Relaxed structures from a DFT study of these cases:
- an O vacancy near the interface of amorphous HfO2 on amorphous In2O3
- an O vacancy with added 2 H near the interface of amorphous HfO2 on amorphous In2O3

They can include metastable forms and reference structures, such as a clean host or a free molecule. Learned potentials proposed many of the starting structures, and made any amorphous part.

A periodic cell (H2Hf40In52O157, charge +2), relaxed in r2SCAN:
251
Lattice="11 0 0 0 11 0 0 0 26.2338" pbc="T T T"
O 10.889 9.5 0.019
Hf 7.718 8.159 0.223
Hf 5.564 5.5 0.304
O 9.525 7.157 0.278
O 5.855 9.485 0.252
O 10.963 4.587 0.435
O 3.874 6.469 0.525
O 1.072 0.842 0.571
In 1.79 5.699 0.629
In 9.826 0.234 0.651
O 7.729 0.888 0.754
O 2.717 3.692 0.993
O 2.805 9.691 1.134
In 5.731 0.357 1.389
In 0.761 2.906 1.385
In 4.33 8.306 1.403
O 3.789 1.292 1.591
O 6.494 7.229 1.652
O 8.684 9.361 1.66
O 9.91 2.002 1.89
In 10.735 8.344 1.899
In 7.93 2.876 2.026
O 5.589 4.632 2.084
O 1.526 7.281 2.101
In 2.137 0.172 2.455
O 6.107 2.034 2.646
In 4.206 3.09 2.679
O 1.017 4.779 2.886
O 0.209 10.201 3.056
O 8.208 4.697 3.151
O 5.622 10.16 3.21
O 1.369 1.972 3.279
In 7.497 9.185 3.316
O 4.299 7.466 3.388
In 6.382 6.016 3.459
In 10.151 5.362 3.585
O 10.029 7.47 3.736
In 2.38 6.451 3.791
In 10.306 1.46 3.918
O 8.272 1.98 4.07
O 3.522 4.533 4.149
In 6.352 0.951 4.548
O 7.162 7.608 4.524
O 2.7 10.556 4.481
O 4.334 2.014 4.629
In 1.61 3.609 4.628
O 10.451 3.466 4.803
In 4.261 9.056 4.809
O 7.925 10.435 4.901
In 0.812 9.578 5.001
In 8.212 3.684 5.322
O 2.258 8.052 5.282
O 6.362 5.073 5.405
O 1.331 5.583 5.561
In 8.956 7.539 5.645
O 10.778 0.482 5.677
O 9.211 5.512 5.684
In 4.786 3.723 5.798
In 3.224 0.869 6.1
O 5.135 10.719 6.117
O 6.681 2.463 6.156
O 1.864 2.559 6.425
O 10.386 8.897 6.454
O 4.657 7.929 6.567
In 9.057 10.599 6.599
In 10.791 4.835 6.904
In 2.637 6.72 6.983
In 5.996 6.351 7.146
O 4.172 5.186 7.245
O 7.591 7.865 7.262
In 0.373 1.582 7.53
O 4.232 2.326 7.465
O 9.706 3.044 7.479
O 1.924 10.864 7.579
In 6.05 1.378 7.799
In 5.794 9.347 7.798
O 7.474 10.82 7.946
O 1.542 4.95 8.133
O 10.249 6.46 8.15
O 10.216 0.049 8.382
In 2.979 3.59 8.507
In 0.449 9.211 8.52
O 7.299 5.181 8.628
O 1.812 7.656 8.643
O 4.763 10.937 8.937
In 8.494 7.044 8.982
O 5.643 7.614 9.038
In 8.662 3.434 9.293
O 1.538 2.144 9.383
In 2.712 0.293 9.531
O 6.624 2.42 9.549
In 0.702 6.017 9.685
O 9.662 8.783 9.685
In 8.778 10.783 9.928
O 4.032 4.338 10.143
O 10.292 4.449 10.072
In 6.01 4.549 10.172
O 1.39 9.94 10.414
O 6.89 10.03 10.476
O 9.347 1.793 10.631
In 5.695 0.744 10.759
In 6.131 8.111 10.918
In 0.301 2.903 11.046
O 8.031 7.123 11.07
O 3.704 0.948 11.259
O 7.683 4.167 11.335
O 0.5 7.116 11.434
O 1.599 4.671 11.473
In 9.717 8.226 11.793
O 5.639 6.105 11.894
In 1.878 8.652 11.944
In 3.543 5.179 12.023
O 9.079 10.253 12.074
In 8.286 2.513 12.445
O 3.373 7.346 12.418
O 6.742 1.119 12.467
O 0.961 1.618 12.689
In 7.884 5.668 12.725
O 5.842 8.948 12.816
In 3.071 1.913 12.947
O 10.148 3.689 12.89
O 4.414 3.449 12.987
In 0.278 5.479 12.992
H 2.743 9.934 13.134
O 0.159 8.988 13.326
In 10.594 10.994 13.298
O 9.556 6.754 13.375
In 7.327 10.329 13.365
Hf 5.055 7.292 13.695
O 9.277 1.511 14.04
O 7.177 3.491 14.221
O 1.512 3.985 14.224
O 4.026 5.612 14.287
O 6.792 6.384 14.3
O 3.804 0.957 14.638
Hf 0.13 2.648 14.632
Hf 5.182 3.928 14.845
O 0.771 6.429 14.83
O 8.64 9.207 14.761
In 2.361 10.368 14.875
O 0.611 0.545 15.096
O 6.955 0.336 15.22
Hf 10.438 7.991 15.182
O 5.519 8.114 15.495
Hf 2.387 5.458 15.644
Hf 7.97 2.219 15.662
O 9.675 3.627 15.69
O 1.235 8.853 15.72
O 3.497 3.657 15.972
H 4.868 8.695 15.981
O 9.112 6.502 16.192
O 5.898 2.524 16.326
Hf 7.066 6.859 16.327
Hf 4.929 0.601 16.35
O 5.808 5.21 16.43
O 3.797 9.815 16.379
O 3.23 7.003 16.526
O 9.24 0.861 16.627
O 0.9 2.437 16.617
Hf 8.184 10.121 16.586
O 9.962 9.097 16.96
Hf 9.351 4.775 17.306
O 1.688 4.939 17.442
Hf 2.352 8.498 17.394
O 7.262 8.481 17.429
Hf 0.126 0.812 17.49
O 8.028 3.243 17.517
O 6.358 10.896 17.578
O 3.617 1.163 17.726
Hf 2.541 3.053 17.751
Hf 6.233 4.026 17.984
O 0.738 7.401 18.12
O 1.31 10.295 18.098
O 7.545 5.703 18.161
O 4.387 3.532 18.545
O 10.551 4.473 18.819
O 8.567 10.195 18.831
O 1.461 1.65 19.005
Hf 10.234 8.64 18.988
O 10.047 1.562 19.07
Hf 6.564 9.668 19.14
O 3.171 9.001 19.257
Hf 1.234 5.795 19.377
Hf 2.898 0.101 19.455
O 5.821 7.857 19.458
O 2.114 3.855 19.701
O 3.173 6.204 19.651
O 9.003 7.316 19.777
O 4.959 10.701 19.927
O 6.17 4.479 20.062
Hf 0.198 2.947 20.177
Hf 7.146 6.422 20.219
O 10.546 9.998 20.425
Hf 8.944 0.555 20.459
Hf 4.106 3.693 20.538
O 7.217 1.789 20.601
O 0.451 7.513 20.6
Hf 4.029 7.634 20.576
O 3.681 1.71 20.778
O 7.211 10.239 21.049
O 0.292 4.951 21.191
O 8.463 5.155 21.252
O 1.977 10.735 21.279
O 9.568 2.49 21.368
Hf 5.628 0.788 21.536
O 5.503 6.612 21.549
Hf 7.484 3.491 21.821
Hf 0.889 9.11 21.839
Hf 9.895 6.562 21.862
O 1.081 2.478 22.016
O 3.21 4.72 22.002
O 7.834 7.588 21.98
O 5.391 2.87 22.134
O 2.781 8.031 22.101
O 9.286 0.155 22.422
O 10.023 8.542 22.684
O 4.271 10.943 22.744
Hf 2.488 1.085 22.855
Hf 8.046 9.567 22.906
Hf 1.326 4.465 23.033
O 6.503 4.772 23.208
O 0.638 6.482 23.205
Hf 10.239 1.793 23.313
Hf 6.545 6.786 23.4
O 6.791 0.314 23.524
O 8.218 2.779 23.521
Hf 4.471 4.402 23.617
O 6.171 8.82 23.63
O 0.82 0.582 23.824
O 3.017 2.832 23.829
O 9.19 6.287 23.888
O 1.182 9.027 23.887
O 10.762 3.672 24.018
O 4.615 6.421 24.028
Hf 2.657 7.301 24.079
O 2.512 5.231 24.509
Hf 5.049 10.306 24.54
Hf 10.48 7.875 24.718
O 8.586 9.023 24.816
O 3.152 0.438 24.875
O 9.377 1.138 25.049
O 3.55 8.914 24.956
Hf 7.444 1.776 25.108
In 9.397 4.757 25.331
O 6.927 6.552 25.441
O 4.998 3.879 25.512
O 5.498 1.134 25.583
O 1.271 7.331 25.633
Hf 1.801 10.114 25.592
In 3.563 2.255 25.88
O 7.843 3.606 26.194

A periodic cell (H2Hf40In52O157, charge +2), relaxed in r2SCAN:
251
Lattice="11 0 0 0 11 0 0 0 26.2338" pbc="T T T"
O 10.878 9.503 0.024
Hf 7.709 8.162 0.226
Hf 5.575 5.494 0.319
O 9.517 7.152 0.274
O 5.848 9.482 0.258
O 10.964 4.591 0.44
O 3.882 6.463 0.528
O 1.065 0.841 0.581
In 1.794 5.699 0.616
In 9.819 0.24 0.655
O 7.722 0.894 0.761
O 2.714 3.693 1.001
O 2.798 9.688 1.141
In 5.726 0.355 1.396
In 0.757 2.911 1.398
In 4.323 8.302 1.405
O 3.784 1.289 1.599
O 6.5 7.218 1.655
O 8.68 9.361 1.66
O 9.905 2.005 1.897
In 10.734 8.34 1.901
In 7.923 2.876 2.036
O 5.589 4.626 2.098
O 1.525 7.27 2.1
In 2.132 0.17 2.463
O 6.101 2.03 2.653
In 4.201 3.087 2.688
O 1.011 4.769 2.897
O 0.209 10.194 3.061
O 8.206 4.697 3.158
O 5.623 10.156 3.215
O 1.364 1.968 3.288
In 7.5 9.184 3.32
O 4.301 7.462 3.389
In 6.378 6.017 3.469
In 10.149 5.361 3.593
O 10.023 7.468 3.736
In 2.378 6.444 3.791
In 10.301 1.458 3.926
O 8.268 1.98 4.074
O 3.518 4.53 4.156
O 7.158 7.61 4.53
O 2.701 10.551 4.486
In 6.35 0.947 4.554
O 4.33 2.012 4.635
In 1.606 3.604 4.639
O 10.446 3.462 4.816
In 4.263 9.05 4.815
O 7.931 10.435 4.902
In 0.814 9.574 5.006
In 8.207 3.685 5.325
O 2.26 8.046 5.281
O 6.359 5.072 5.412
O 1.327 5.581 5.565
In 8.954 7.539 5.648
O 10.779 0.479 5.681
O 9.209 5.512 5.688
In 4.784 3.72 5.805
In 3.226 0.864 6.106
O 5.139 10.714 6.119
O 6.68 2.462 6.158
O 1.864 2.554 6.432
O 10.388 8.892 6.457
O 4.657 7.924 6.575
In 9.059 10.595 6.604
In 10.788 4.832 6.908
In 2.638 6.715 6.983
In 5.995 6.345 7.157
O 4.17 5.181 7.25
O 7.59 7.865 7.264
In 0.372 1.579 7.537
O 4.233 2.32 7.468
O 9.71 3.042 7.493
O 1.923 10.857 7.581
In 6.052 1.374 7.801
In 5.798 9.34 7.809
O 7.476 10.817 7.952
O 1.54 4.942 8.136
O 10.246 6.453 8.156
O 10.218 0.045 8.386
In 2.979 3.583 8.512
In 0.454 9.21 8.524
O 7.302 5.176 8.631
O 1.814 7.651 8.642
O 4.762 10.929 8.933
In 8.491 7.046 8.983
O 5.653 7.607 9.047
In 8.669 3.431 9.305
O 1.539 2.137 9.391
In 2.712 0.285 9.532
O 6.627 2.408 9.55
In 0.704 6.015 9.684
O 9.668 8.781 9.684
In 8.776 10.777 9.93
O 4.03 4.319 10.147
O 10.299 4.451 10.092
In 6.01 4.543 10.175
O 1.398 9.93 10.421
O 6.888 10.008 10.475
O 9.356 1.786 10.639
In 5.701 0.728 10.751
In 6.124 8.088 10.939
In 0.308 2.9 11.055
O 8.046 7.125 11.071
O 3.711 0.931 11.258
O 7.698 4.144 11.323
O 0.516 7.114 11.432
O 1.614 4.662 11.498
In 9.736 8.232 11.79
O 5.659 6.065 11.866
In 1.903 8.639 11.948
In 3.563 5.208 12.017
O 9.088 10.254 12.072
O 3.416 7.358 12.425
O 6.739 1.11 12.461
In 8.283 2.499 12.451
O 0.966 1.625 12.705
In 7.925 5.657 12.689
O 5.895 8.93 12.85
In 3.082 1.899 12.939
O 10.141 3.692 12.904
O 4.386 3.465 12.999
In 0.285 5.481 12.988
H 2.75 9.947 13.13
O 0.174 8.99 13.325
In 10.604 10.991 13.297
O 9.578 6.759 13.372
In 7.346 10.338 13.369
Hf 5.128 7.286 13.748
O 9.27 1.495 14.045
O 7.149 3.44 14.225
O 1.484 3.992 14.262
O 4.02 5.623 14.334
O 6.857 6.332 14.28
O 3.814 0.952 14.632
Hf 0.098 2.641 14.646
O 0.796 6.436 14.826
O 8.644 9.198 14.762
Hf 5.174 3.895 14.854
In 2.345 10.362 14.858
O 0.602 0.548 15.113
O 6.942 0.316 15.229
Hf 10.421 7.974 15.19
Hf 2.367 5.393 15.61
O 5.399 7.891 15.579
Hf 7.94 2.202 15.678
O 9.644 3.621 15.691
O 1.226 8.836 15.726
O 3.467 3.625 15.965
O 9.129 6.501 16.201
O 5.874 2.501 16.344
Hf 7.02 6.852 16.308
H 4.174 7.354 16.253
Hf 4.894 0.551 16.364
O 5.799 5.174 16.429
O 3.661 9.881 16.449
O 9.229 0.858 16.635
O 0.87 2.457 16.635
O 3.295 6.998 16.621
Hf 8.177 10.107 16.587
O 9.964 9.104 16.963
Hf 9.329 4.781 17.306
O 1.72 4.979 17.439
O 7.275 8.478 17.422
Hf 2.295 8.601 17.438
Hf 0.098 0.827 17.5
O 8.016 3.23 17.528
O 6.349 10.895 17.588
O 3.616 1.193 17.76
Hf 2.53 3.051 17.767
Hf 6.224 4.009 17.995
O 0.739 7.414 18.122
O 1.258 10.297 18.144
O 7.524 5.693 18.166
O 4.362 3.57 18.55
O 10.555 4.487 18.806
O 8.563 10.197 18.837
O 1.445 1.658 19.018
Hf 10.213 8.649 18.994
O 10.029 1.578 19.078
Hf 6.559 9.666 19.138
O 3.142 9.027 19.292
Hf 1.225 5.809 19.382
O 5.805 7.858 19.449
Hf 2.9 0.133 19.486
O 2.097 3.868 19.706
O 3.163 6.212 19.674
O 8.989 7.318 19.779
O 4.954 10.703 19.941
O 6.158 4.475 20.075
Hf 0.182 2.963 20.184
Hf 7.134 6.422 20.213
O 10.525 10.003 20.438
Hf 8.932 0.561 20.468
Hf 4.096 3.711 20.547
O 7.204 1.797 20.608
O 0.437 7.521 20.6
Hf 4.023 7.647 20.585
O 3.672 1.723 20.783
O 7.206 10.245 21.051
O 0.275 4.961 21.195
O 8.449 5.162 21.255
O 1.956 10.756 21.295
O 9.555 2.501 21.375
Hf 5.624 0.793 21.549
O 5.494 6.618 21.546
Hf 7.469 3.5 21.828
Hf 0.877 9.12 21.842
Hf 9.879 6.57 21.865
O 1.069 2.492 22.025
O 3.195 4.726 22.013
O 7.822 7.596 21.983
O 5.377 2.877 22.145
O 2.77 8.046 22.106
O 9.274 0.166 22.432
O 10.013 8.55 22.687
O 4.255 10.954 22.751
Hf 2.471 1.097 22.873
Hf 8.037 9.573 22.91
Hf 1.312 4.476 23.042
O 6.49 4.781 23.214
O 0.633 6.495 23.206
Hf 10.225 1.807 23.322
Hf 6.53 6.794 23.399
O 6.776 0.323 23.524
O 8.202 2.785 23.528
Hf 4.459 4.408 23.628
O 6.159 8.829 23.63
O 0.805 0.601 23.842
O 3.004 2.841 23.843
O 9.185 6.294 23.889
O 1.171 9.042 23.889
O 10.745 3.688 24.025
O 4.597 6.431 24.016
Hf 2.647 7.311 24.078
O 2.498 5.24 24.522
Hf 5.037 10.312 24.543
Hf 10.472 7.884 24.72
O 8.577 9.029 24.819
O 3.142 0.442 24.886
O 3.541 8.919 24.959
O 9.364 1.151 25.058
Hf 7.433 1.788 25.117
In 9.39 4.777 25.349
O 6.916 6.559 25.439
O 4.994 3.881 25.518
O 5.49 1.135 25.591
O 1.265 7.346 25.637
Hf 1.791 10.116 25.602
In 3.557 2.257 25.89
O 7.829 3.622 26.205

A periodic cell (H2Hf40In52O157, charge +2), relaxed in r2SCAN:
251
Lattice="11 0 0 0 11 0 0 0 26.2338" pbc="T T T"
O 10.893 9.493 0.022
Hf 7.724 8.148 0.232
Hf 5.578 5.49 0.332
O 9.531 7.154 0.279
O 5.852 9.471 0.26
O 10.994 4.57 0.419
O 3.889 6.461 0.53
In 9.842 0.237 0.64
O 1.077 0.831 0.577
In 1.805 5.695 0.605
O 7.741 0.877 0.746
O 2.727 3.684 1
O 2.804 9.671 1.135
In 5.739 0.344 1.395
In 0.771 2.907 1.418
In 4.337 8.294 1.428
O 3.789 1.272 1.594
O 6.507 7.194 1.659
O 8.674 9.344 1.679
O 9.917 1.989 1.898
In 10.723 8.328 1.913
In 7.937 2.853 2.043
O 5.58 4.61 2.106
O 1.508 7.248 2.1
In 2.136 0.15 2.466
O 6.105 2.017 2.65
In 4.195 3.065 2.7
O 1.004 4.748 2.908
O 8.223 4.674 3.144
O 0.202 10.187 3.073
O 5.626 10.145 3.219
O 1.375 1.948 3.301
In 7.495 9.159 3.344
O 4.271 7.464 3.403
In 6.438 5.956 3.472
In 10.149 5.344 3.626
In 2.362 6.425 3.798
O 10.015 7.462 3.76
In 10.302 1.418 3.924
O 8.262 1.94 4.08
O 3.501 4.499 4.178
O 7.146 7.572 4.535
O 2.679 10.531 4.503
In 6.339 0.922 4.562
O 4.334 1.975 4.645
In 1.581 3.589 4.666
O 10.431 3.42 4.803
In 4.234 9.023 4.844
In 0.785 9.555 5.03
O 7.887 10.395 4.959
O 2.23 8.024 5.296
In 8.246 3.606 5.4
O 6.372 5.012 5.422
O 1.282 5.567 5.576
O 10.736 0.449 5.703
O 9.204 5.485 5.689
In 8.935 7.513 5.679
In 4.784 3.685 5.816
In 3.201 0.841 6.126
O 6.685 2.392 6.192
O 5.103 10.667 6.155
O 1.839 2.538 6.46
O 10.362 8.871 6.491
O 4.608 7.883 6.618
In 9.011 10.56 6.657
In 10.749 4.864 6.97
In 2.604 6.7 7.004
In 5.98 6.312 7.146
O 4.15 5.156 7.256
O 7.544 7.849 7.25
In 0.333 1.555 7.547
O 4.217 2.295 7.469
O 9.653 3.048 7.466
O 1.894 10.848 7.61
In 6.021 1.336 7.841
In 5.734 9.309 7.842
O 1.522 4.966 8.148
O 7.428 10.752 8.056
O 10.128 6.448 8.24
O 10.156 0.046 8.416
In 2.939 3.563 8.499
O 7.26 5.151 8.615
In 0.383 9.205 8.569
O 1.754 7.649 8.66
O 4.74 10.917 8.999
In 8.339 7.082 9.054
O 5.736 7.635 9.119
In 8.657 3.437 9.322
O 1.509 2.118 9.389
In 2.682 0.278 9.572
O 6.621 2.377 9.576
In 0.657 6.02 9.711
O 9.573 8.794 9.719
In 8.68 10.77 9.985
O 10.337 4.387 10.056
O 3.992 4.168 10.171
In 5.978 4.486 10.156
O 1.345 9.931 10.443
O 9.332 1.776 10.645
In 5.647 0.783 10.828
O 6.791 10.011 10.775
In 0.337 2.882 11.068
O 7.9 7.196 11.145
In 5.887 8.054 11.105
O 3.655 0.948 11.319
O 7.718 4.197 11.321
O 1.608 4.732 11.502
O 0.41 7.127 11.456
O 5.597 5.963 11.713
In 9.618 8.224 11.832
In 3.584 5.23 11.998
In 1.835 8.628 11.962
O 9.056 10.273 12.109
In 8.295 2.547 12.434
O 3.432 7.452 12.436
O 6.721 1.18 12.53
O 0.996 1.6 12.725
In 7.641 5.736 12.746
O 10.209 3.646 12.877
In 3.107 2.008 12.991
O 4.53 3.453 13.031
In 0.177 5.495 12.964
O 5.763 8.812 13.065
H 2.7 9.937 13.15
In 10.575 0.001 13.3
O 0.106 8.978 13.338
In 7.237 10.302 13.311
O 9.412 6.727 13.397
O 9.296 1.547 14.038
O 7.263 3.608 14.212
O 1.549 3.977 14.207
O 3.921 5.587 14.162
Hf 4.753 7.455 14.24
O 6.429 6.21 14.409
Hf 0.147 2.651 14.613
O 3.77 0.949 14.663
Hf 5.304 4.134 14.812
O 0.683 6.404 14.82
O 8.623 9.216 14.763
In 2.328 10.414 14.855
O 0.576 0.56 15.126
O 6.974 0.401 15.201
Hf 10.398 8.018 15.177
Hf 2.354 5.431 15.53
Hf 8.019 2.26 15.63
O 9.721 3.659 15.677
O 1.219 8.879 15.683
O 5.737 8.305 15.761
O 3.562 3.715 15.943
O 3.283 7.245 15.949
O 9.097 6.533 16.195
H 4.656 9.159 16.168
Hf 5.013 0.749 16.29
O 5.949 2.615 16.277
O 3.876 9.832 16.34
Hf 7.056 6.915 16.433
O 9.241 0.886 16.622
O 0.938 2.48 16.608
O 5.72 5.319 16.613
Hf 8.172 10.15 16.56
O 10.022 9.213 16.944
Hf 9.375 4.803 17.289
Hf 2.319 8.473 17.323
Hf 0.165 0.82 17.444
O 1.852 5.075 17.421
O 8.057 3.276 17.496
O 6.319 10.814 17.527
O 7.545 8.455 17.592
O 3.686 1.197 17.688
Hf 2.604 3.098 17.704
O 1.492 10.347 17.901
Hf 6.27 4.053 18.026
O 0.737 7.432 18.074
O 7.603 5.703 18.223
O 4.437 3.498 18.561
O 10.635 4.496 18.751
O 8.575 10.289 18.833
O 10.095 1.58 19.049
O 1.51 1.652 18.968
Hf 10.159 8.641 18.953
Hf 6.607 9.663 19.135
O 3.186 9.002 19.154
Hf 2.947 0.106 19.397
Hf 1.26 5.821 19.376
O 5.84 7.848 19.398
O 3.193 6.27 19.591
O 2.149 3.88 19.663
O 9.014 7.321 19.848
O 4.974 10.662 19.937
Hf 0.243 2.952 20.144
O 6.17 4.493 20.099
Hf 7.149 6.434 20.255
O 10.596 9.998 20.337
Hf 8.966 0.596 20.44
Hf 4.131 3.664 20.544
Hf 4.046 7.692 20.531
O 7.229 1.798 20.587
O 0.466 7.511 20.563
O 3.714 1.693 20.762
O 7.23 10.239 21.051
O 0.313 4.949 21.163
O 2.007 10.73 21.23
O 9.598 2.504 21.349
O 8.484 5.151 21.252
Hf 5.653 0.771 21.543
O 5.496 6.68 21.535
Hf 7.492 3.498 21.824
Hf 0.903 9.115 21.8
Hf 9.913 6.56 21.852
O 1.116 2.481 21.98
O 3.231 4.722 21.981
O 7.835 7.579 22.013
O 5.407 2.853 22.147
O 2.787 8.058 22.06
O 9.321 0.148 22.391
O 10.035 8.545 22.655
O 4.284 10.942 22.744
Hf 2.502 1.078 22.832
Hf 8.065 9.573 22.903
Hf 1.345 4.461 23.011
O 6.494 4.799 23.174
O 0.684 6.49 23.161
Hf 10.252 1.796 23.297
Hf 6.51 6.812 23.411
O 6.807 0.325 23.514
O 8.229 2.789 23.519
Hf 4.472 4.401 23.619
O 6.176 8.843 23.63
O 0.831 0.589 23.793
O 3.027 2.826 23.815
O 9.251 6.281 23.896
O 1.183 9.036 23.864
O 10.782 3.671 23.994
O 4.592 6.433 23.998
Hf 2.647 7.305 24.042
O 2.517 5.227 24.497
Hf 5.047 10.307 24.547
Hf 10.486 7.881 24.709
O 8.592 9.013 24.812
O 3.152 0.437 24.874
O 3.548 8.915 24.934
O 9.386 1.132 25.03
Hf 7.454 1.776 25.108
In 9.42 4.745 25.332
O 6.919 6.551 25.436
O 5.008 3.883 25.509
O 5.506 1.13 25.586
O 1.28 7.335 25.614
Hf 1.809 10.1 25.592
In 3.567 2.249 25.883
O 7.859 3.599 26.198

A periodic cell (H2Hf40In52O157, charge +4), relaxed in r2SCAN:
251
Lattice="11 0 0 0 11 0 0 0 26.2338" pbc="T T T"
O 10.847 9.49 0.009
Hf 7.696 8.12 0.237
Hf 5.583 5.442 0.348
O 9.498 7.15 0.283
O 5.786 9.447 0.291
O 10.982 4.58 0.448
O 3.892 6.414 0.54
In 9.8 0.237 0.644
O 1.032 0.831 0.574
In 1.797 5.707 0.593
O 7.697 0.883 0.759
O 2.716 3.686 0.996
O 2.762 9.686 1.104
In 5.705 0.33 1.419
In 0.761 2.898 1.394
In 4.245 8.269 1.412
O 3.771 1.277 1.606
O 6.51 7.141 1.649
O 8.636 9.34 1.676
O 9.888 2.002 1.888
In 10.71 8.332 1.889
In 7.909 2.854 2.065
O 5.598 4.569 2.121
O 1.53 7.296 2.083
In 2.111 0.162 2.444
O 6.091 2.002 2.68
In 4.176 3.061 2.714
O 1.036 4.822 2.925
O 8.251 4.681 3.134
O 0.177 10.212 3.055
O 1.38 1.982 3.286
In 7.45 9.167 3.334
O 5.603 10.172 3.276
O 4.225 7.518 3.42
In 6.492 5.923 3.454
In 10.156 5.362 3.625
In 2.349 6.462 3.815
O 10.065 7.492 3.776
In 10.307 1.451 3.9
O 8.261 1.952 4.125
O 3.521 4.501 4.196
O 7.142 7.561 4.516
O 2.663 10.557 4.505
In 6.348 0.936 4.587
O 4.353 1.97 4.685
In 1.578 3.636 4.657
O 10.435 3.448 4.76
In 4.232 9.057 4.872
In 0.771 9.583 4.988
O 7.863 10.376 4.977
O 6.414 4.985 5.41
O 2.231 8.075 5.385
In 8.301 3.614 5.453
O 1.318 5.607 5.624
In 8.948 7.568 5.644
O 10.751 0.506 5.693
O 9.236 5.534 5.718
In 4.808 3.677 5.822
In 3.192 0.872 6.122
O 5.081 10.655 6.217
O 6.699 2.393 6.253
O 1.879 2.628 6.459
O 10.371 8.949 6.489
In 8.998 10.648 6.634
O 4.61 7.872 6.704
In 10.782 5.023 7.042
In 6.053 6.301 7.081
In 2.665 6.784 7.056
O 4.204 5.167 7.245
O 7.548 7.878 7.191
O 9.679 3.159 7.425
In 0.342 1.668 7.495
O 4.188 2.264 7.569
O 1.903 10.926 7.656
In 6.02 1.351 7.906
In 5.784 9.312 7.86
O 7.45 10.774 8.113
O 1.615 5.245 8.215
O 10.163 6.651 8.275
O 10.148 0.175 8.371
In 3 3.736 8.479
In 0.341 9.365 8.471
O 7.278 5.183 8.602
O 1.824 7.921 8.948
In 8.27 7.173 9.064
O 4.812 10.881 9.121
O 6.008 7.741 9.237
O 1.551 2.315 9.309
In 8.659 3.482 9.278
In 2.774 0.551 9.515
O 6.666 2.381 9.637
O 9.581 8.892 9.692
In 0.615 6.188 9.785
O 10.371 4.498 9.875
In 8.741 10.852 9.99
O 4.045 4.289 10.19
In 6.051 4.515 10.216
O 1.248 10.331 10.489
O 9.423 1.827 10.602
In 5.721 0.758 10.924
In 0.407 3.132 10.961
O 7.012 10.046 11.05
In 2.211 8.585 11.084
O 7.977 7.165 11.221
O 3.724 1.052 11.336
O 7.852 4.274 11.274
In 5.911 8.047 11.28
O 1.649 5.005 11.467
O 0.498 7.387 11.577
O 3.806 7.605 11.748
O 5.781 5.913 11.84
In 9.613 8.251 11.768
In 3.692 5.428 11.984
O 9.484 10.271 12.212
In 8.367 2.61 12.341
O 1.175 1.919 12.463
In 0.411 10.982 12.459
O 6.791 1.259 12.604
O 10.242 3.795 12.796
In 7.691 5.739 12.888
In 3.195 2.211 12.978
In 0.275 5.584 13.03
O 4.545 3.692 13.082
O 1.955 9.569 13.097
O 5.92 8.879 13.285
In 7.51 10.388 13.319
O 9.518 6.937 13.499
H 1.569 8.907 13.715
O 9.227 1.714 13.979
O 7.299 3.89 14.186
O 1.55 4.029 14.198
O 3.926 5.958 14.176
O 0.471 0.568 14.511
Hf 0.096 2.609 14.481
O 3.662 1.098 14.648
O 6.484 6.383 14.628
Hf 4.881 7.783 14.606
Hf 5.34 4.372 14.832
O 0.643 6.403 14.907
O 8.669 9.192 14.89
O 7.023 0.427 15.209
In 2.175 10.713 15.192
Hf 10.218 7.874 15.343
O 1.016 8.863 15.417
Hf 8.028 2.352 15.503
Hf 2.356 5.459 15.536
O 4.107 9.816 15.627
O 9.782 3.656 15.692
O 3.57 3.822 15.913
Hf 5.072 0.798 16.12
O 5.936 2.678 16.106
O 3.174 7.313 16.169
O 9.097 6.458 16.312
O 5.803 8.257 16.254
H 4.511 9.306 16.369
O 9.233 0.992 16.549
O 0.974 2.19 16.459
Hf 8.186 10.263 16.609
O 5.679 5.316 16.746
Hf 7.074 6.859 16.709
O 10.187 9.622 17.109
Hf 1.95 8.422 17.243
Hf 9.376 4.684 17.343
O 1.729 4.98 17.375
O 1.731 10.497 17.362
Hf 0.028 0.713 17.509
O 8.01 3.216 17.459
O 6.213 10.694 17.477
O 3.773 1.118 17.597
Hf 2.563 3.045 17.613
O 7.948 8.437 17.717
O 0.414 7.353 17.94
Hf 6.242 3.983 18.066
O 7.63 5.585 18.34
O 4.388 3.415 18.511
O 10.615 4.38 18.787
O 8.427 10.454 18.827
O 1.488 1.554 18.929
Hf 9.907 8.597 18.934
O 2.896 9.015 18.981
O 10.058 1.567 19.077
Hf 6.572 9.591 19.107
O 5.859 7.712 19.168
Hf 2.951 0.086 19.31
Hf 1.203 5.766 19.369
O 3.07 6.366 19.517
O 2.129 3.817 19.605
O 8.856 7.308 19.979
O 4.849 10.291 20.036
O 6.055 4.446 20.126
Hf 0.238 2.888 20.167
O 10.547 9.971 20.204
Hf 7.043 6.384 20.348
Hf 3.988 7.828 20.38
Hf 8.888 0.615 20.471
Hf 4.096 3.561 20.515
O 0.357 7.452 20.472
O 3.807 1.563 20.615
O 7.146 1.763 20.591
O 7.184 10.177 21.042
O 0.292 4.885 21.146
O 8.436 5.079 21.249
O 1.944 10.727 21.177
O 9.562 2.464 21.371
O 5.382 6.867 21.476
Hf 5.613 0.659 21.571
Hf 0.849 9.076 21.705
Hf 7.408 3.461 21.845
Hf 9.852 6.505 21.848
O 3.186 4.643 21.932
O 2.727 8.077 21.932
O 1.111 2.43 21.977
O 7.763 7.493 22.112
O 5.33 2.773 22.178
O 9.291 0.094 22.39
O 9.981 8.503 22.599
O 4.205 10.912 22.758
Hf 2.425 1.018 22.857
Hf 8.025 9.525 22.905
Hf 1.311 4.419 23.001
O 6.376 4.846 23.047
O 0.703 6.48 23.068
Hf 10.19 1.763 23.323
Hf 6.337 6.85 23.431
O 6.739 0.328 23.476
O 8.166 2.807 23.544
Hf 4.394 4.36 23.594
O 6.125 8.867 23.653
O 0.772 0.573 23.844
O 2.963 2.789 23.813
O 1.125 9.034 23.789
O 9.325 6.237 23.922
O 4.456 6.419 23.922
Hf 2.557 7.295 23.95
O 10.756 3.627 24.001
O 2.456 5.203 24.48
Hf 4.978 10.296 24.573
Hf 10.442 7.875 24.682
O 8.56 8.989 24.803
O 3.102 0.425 24.892
O 3.478 8.895 24.89
O 9.306 1.107 25.029
Hf 7.387 1.785 25.129
In 9.413 4.717 25.354
O 6.857 6.542 25.402
O 5 3.866 25.475
O 5.462 1.108 25.598
O 1.241 7.335 25.574
Hf 1.751 10.075 25.562
In 3.535 2.242 25.884
O 7.816 3.608 26.214
